Relaxed structures: Ibam SiS2(110) on R-3m CuGaO2(11-20)

3 cells of SiS2(110) on 3 of CuGaO2(11-20), with [1-11] along [1-10-1]; the film is strained by +0.0% and −3.4% in the plane and +1.2% along its normal. The learned potential PET-MAD placed the film on the substrate, for up to three pairs of terminations. DFT then relaxed up to 6 Å on each side of the interface, with the rest of the substrate held and the rest of the film rigid, and the same atoms of each slab alone.

The interface (45 Cu, 45 Ga, 90 O, 48 S and 24 Si atoms), relaxed in r2SCAN+rVV10:
252
Lattice="1.7089 5.7267 0 -13.6716 5.7267 0 0 0 53.76" pbc="T T F"
O -0.18 1.853 6.578
O -8.362 3.861 6.572
O -3.235 3.861 6.572
O -8.725 7.58 6.578
O -3.598 7.58 6.578
O -11.78 9.588 6.572
Cu -8.543 5.72 6.706
Cu -3.417 5.72 6.706
Cu -11.961 11.447 6.706
Ga -1.709 2.856 6.774
Ga -10.254 8.583 6.774
Ga -5.127 8.583 6.774
Ga -4.273 2.861 7.946
Ga 0.854 2.861 7.946
Ga -7.691 8.587 7.946
O -2.621 1.826 8.113
O -5.923 3.894 8.109
O -0.796 3.894 8.109
O -11.166 7.552 8.113
O -6.039 7.552 8.113
O -9.341 9.62 8.109
Cu -11.109 5.723 8.188
Cu -5.983 5.723 8.188
Cu -0.856 5.723 8.188
O -0.013 1.857 9.536
O -8.529 3.866 9.533
O -3.402 3.866 9.533
Cu -13.666 5.725 9.547
Cu -8.54 5.725 9.547
Cu -3.413 5.725 9.547
O -8.558 7.584 9.536
O -3.431 7.584 9.536
O -11.947 9.593 9.533
Ga -1.709 2.862 9.589
Ga -10.253 8.589 9.589
Ga -5.127 8.589 9.589
O -2.565 1.848 11.04
Ga -4.272 2.864 10.998
Ga 0.854 2.864 10.998
O -5.977 3.876 11.04
O -0.85 3.877 11.04
Cu -11.106 5.725 11.039
Cu -5.979 5.725 11.039
Cu -0.852 5.725 11.039
O -11.11 7.575 11.04
O -5.983 7.575 11.04
Ga -7.69 8.591 10.998
O -9.395 9.603 11.04
Cu 0 0 12.499
O 0 1.851 12.499
Ga -6.836 2.863 12.499
Ga -1.709 2.863 12.499
O -8.545 3.875 12.499
O -3.418 3.875 12.499
Cu -8.545 5.727 12.499
Cu -3.418 5.727 12.499
O -8.545 7.578 12.499
O -3.418 7.578 12.499
Ga -10.254 8.59 12.499
O -11.963 9.602 12.499
O -2.563 1.851 13.979
Ga -4.272 2.863 13.979
Ga 0.854 2.863 13.979
O -5.981 3.875 13.979
O -0.854 3.876 13.979
Cu -11.108 5.727 13.979
Cu -5.981 5.727 13.979
Cu -0.854 5.727 13.979
O -11.108 7.578 13.979
O -5.981 7.578 13.979
Ga -7.69 8.59 13.979
O -9.399 9.602 13.979
Cu 0 0 15.459
O 0 1.851 15.459
Ga -6.836 2.863 15.459
Ga -1.709 2.863 15.459
O -8.545 3.875 15.459
O -3.418 3.875 15.459
Cu -8.545 5.727 15.459
Cu -3.418 5.727 15.459
O -8.545 7.578 15.459
O -3.418 7.578 15.459
Ga -10.254 8.59 15.459
O -11.963 9.602 15.459
O -2.563 1.851 16.939
Ga -4.272 2.863 16.939
Ga 0.854 2.863 16.939
O -5.981 3.875 16.939
O -0.854 3.876 16.939
Cu -11.108 5.727 16.939
Cu -5.981 5.727 16.939
Cu -0.854 5.727 16.939
O -11.108 7.578 16.939
O -5.981 7.578 16.939
Ga -7.69 8.59 16.939
O -9.399 9.602 16.939
Cu 0 0 18.419
O 0 1.851 18.419
Ga -6.836 2.863 18.419
Ga -1.709 2.863 18.419
O -8.545 3.875 18.419
O -3.418 3.875 18.419
Cu -8.545 5.727 18.419
Cu -3.418 5.727 18.419
O -8.545 7.578 18.419
O -3.418 7.578 18.419
Ga -10.254 8.59 18.419
O -11.963 9.602 18.419
O -2.563 1.851 19.899
Ga -4.272 2.863 19.899
Ga 0.854 2.863 19.899
O -5.981 3.875 19.899
O -0.854 3.876 19.899
Cu -11.108 5.727 19.899
Cu -5.981 5.727 19.899
Cu -0.854 5.727 19.899
O -11.108 7.578 19.899
O -5.981 7.578 19.899
Ga -7.69 8.59 19.899
O -9.399 9.602 19.899
Cu 0 0 21.379
O 0 1.851 21.379
Ga -6.836 2.863 21.379
Ga -1.709 2.863 21.379
O -8.545 3.875 21.379
O -3.418 3.875 21.379
Cu -8.545 5.727 21.379
Cu -3.418 5.727 21.379
O -8.545 7.578 21.379
O -3.418 7.578 21.379
Ga -10.254 8.59 21.379
O -11.963 9.602 21.379
O -2.564 1.845 22.84
O -5.981 3.881 22.842
O -0.847 3.875 22.847
Cu -11.108 5.726 22.837
Cu -5.984 5.728 22.837
Cu -0.85 5.724 22.838
O -11.11 7.574 22.842
O -5.987 7.577 22.845
O -9.397 9.604 22.845
Ga -4.271 2.863 22.868
Ga -12.815 8.588 22.878
Ga -7.691 8.591 22.876
O -0.007 1.847 24.342
Ga -6.839 2.867 24.291
Ga -1.704 2.857 24.292
O -8.538 3.874 24.348
O -3.401 3.869 24.324
Cu -8.544 5.732 24.348
Cu -3.415 5.727 24.321
O -3.431 7.585 24.329
Ga -10.253 8.587 24.291
O -8.553 7.589 24.35
O -11.951 9.585 24.358
Cu -11.963 11.442 24.351
Cu -11.106 5.719 25.679
Cu -6.003 5.726 25.696
Cu -0.829 5.721 25.706
O -2.603 1.824 25.767
O -5.946 3.897 25.768
O -0.793 3.889 25.783
O -11.149 7.544 25.771
O -6.031 7.557 25.776
O -9.352 9.621 25.779
Ga -4.271 2.868 25.89
Ga -12.822 8.553 25.931
Ga -7.68 8.607 25.926
Ga -1.719 2.87 27.117
Cu -3.412 5.735 27.132
Ga -10.25 8.578 27.109
Ga -5.112 8.57 27.122
O -3.281 3.888 27.218
Cu -8.53 5.736 27.185
O -3.541 7.583 27.249
Cu -11.972 11.409 27.182
O -0.182 1.81 27.279
O -8.36 3.884 27.31
O -8.706 7.597 27.308
O -11.797 9.544 27.341
S -11.153 5.683 29.161
S -5.886 7.162 29.154
S -1.139 4.012 29.309
S -4.666 4.2 30.425
S -0.679 0.647 30.535
S -8.897 8.169 30.58
Si -4.733 6.304 30.741
Si -10.316 4.545 30.77
Si -2.601 4.572 30.776
Si -12.242 6.503 30.814
Si -6.793 8.212 30.776
Si -0.485 2.728 30.892
S -8.194 4.582 30.963
S -2.655 6.682 31.011
S -12.071 8.598 31.207
S -1.764 3.492 32.418
S -11.374 5.395 32.412
S -5.864 7.119 32.361
S -4.936 4.048 34.13
S 0.772 5.969 34.135
S -8.911 7.879 34.137
S -8.231 4.602 35.302
S -2.534 6.511 35.302
S -12.218 8.419 35.302
Si -2.163 0.953 35.725
Si -4.157 2.868 35.726
Si -6.151 4.771 35.725
Si -8.145 6.686 35.726
Si -10.139 8.589 35.725
Si -12.133 10.504 35.726
S -2.079 3.037 36.154
S -11.763 4.946 36.154
S -6.066 6.855 36.154
S -5.397 3.567 37.311
S 0.3 5.476 37.311
S -9.384 7.385 37.311
S -8.71 4.12 39.005
S -3.014 6.029 39.005
S -12.698 7.938 39.005
S -2.342 2.744 40.168
S -6.33 6.562 40.168
S -10.317 10.38 40.168
Si -0.262 2.914 40.592
Si -9.946 4.823 40.592
Si -2.256 4.829 40.593
Si -11.94 6.737 40.593
Si -4.25 6.732 40.592
Si -6.244 8.646 40.593
S -5.874 3.088 41.021
S -0.177 4.997 41.021
S -9.861 6.906 41.021
S 0.492 1.71 42.178
S -3.496 5.528 42.178
S -7.483 9.345 42.178
S -2.753 2.291 43.931
S -6.74 6.109 43.931
S -10.728 9.926 43.931
S -6 2.893 45.28
S -0.303 4.802 45.28
S -9.987 6.711 45.28
Si -1.902 1.188 45.543
Si -3.894 3.09 45.543
Si -5.889 5.006 45.543
Si -7.882 6.908 45.543
Si -9.877 8.824 45.543
Si -11.87 10.726 45.543
S 0.198 1.38 45.836
S -3.79 5.198 45.836
S -7.777 9.015 45.836
S -3.047 1.984 47.155
S -7.034 5.802 47.155
S -11.022 9.62 47.155

The strained slab of Ibam SiS2(110) alone (48 S and 24 Si atoms), relaxed in r2SCAN+rVV10:
72
Lattice="1.7089 5.7267 0 -13.6716 5.7267 0 0 0 32" pbc="T T F"
S -1.36 3.801 7.015
S -11.043 5.711 7.014
S -5.348 7.62 7.014
S -0.615 0.591 8.321
S -4.603 4.407 8.321
S -8.589 8.227 8.32
Si -0.513 2.697 8.625
Si -10.196 4.607 8.623
Si -2.502 4.596 8.625
Si -12.185 6.506 8.624
Si -4.501 6.514 8.623
Si -6.488 8.415 8.624
S -8.091 4.801 8.902
S -2.395 6.708 8.903
S -12.078 8.618 8.903
S -1.657 3.49 10.24
S -11.339 5.4 10.239
S -5.643 7.307 10.239
S -4.876 4.077 11.977
S 0.821 5.986 11.977
S -8.863 7.895 11.977
S -8.181 4.619 13.144
S -2.485 6.528 13.144
S -12.169 8.437 13.144
Si -2.114 0.971 13.567
Si -4.108 2.886 13.568
Si -6.101 4.789 13.567
Si -8.095 6.704 13.568
Si -10.089 8.607 13.567
Si -12.083 10.522 13.568
S -2.029 3.055 13.996
S -11.713 4.964 13.996
S -6.016 6.873 13.996
S -5.347 3.585 15.154
S 0.349 5.494 15.154
S -9.335 7.403 15.154
S -8.661 4.138 16.848
S -2.964 6.047 16.848
S -12.648 7.955 16.848
S -2.292 2.762 18.011
S -6.28 6.58 18.011
S -10.268 10.397 18.011
Si -0.213 2.932 18.434
Si -9.897 4.84 18.434
Si -2.207 4.846 18.435
Si -4.2 6.749 18.434
Si -11.891 6.755 18.435
Si -6.194 8.664 18.435
S -5.824 3.106 18.863
S -0.128 5.015 18.863
S -9.812 6.924 18.863
S -3.446 5.545 20.02
S -13.13 7.454 20.02
S -7.434 9.363 20.02
S -2.703 2.308 21.774
S -6.691 6.126 21.774
S -10.678 9.944 21.774
S -5.95 2.911 23.122
S -0.254 4.82 23.122
S -9.938 6.729 23.122
Si -1.852 1.206 23.385
Si -3.845 3.108 23.385
Si -5.84 5.024 23.385
Si -7.832 6.925 23.385
Si -9.827 8.841 23.385
Si -11.82 10.743 23.385
S 0.247 1.397 23.678
S -3.74 5.215 23.678
S -7.728 9.033 23.678
S -2.997 2.002 24.997
S -6.985 5.819 24.997
S -10.972 9.637 24.997
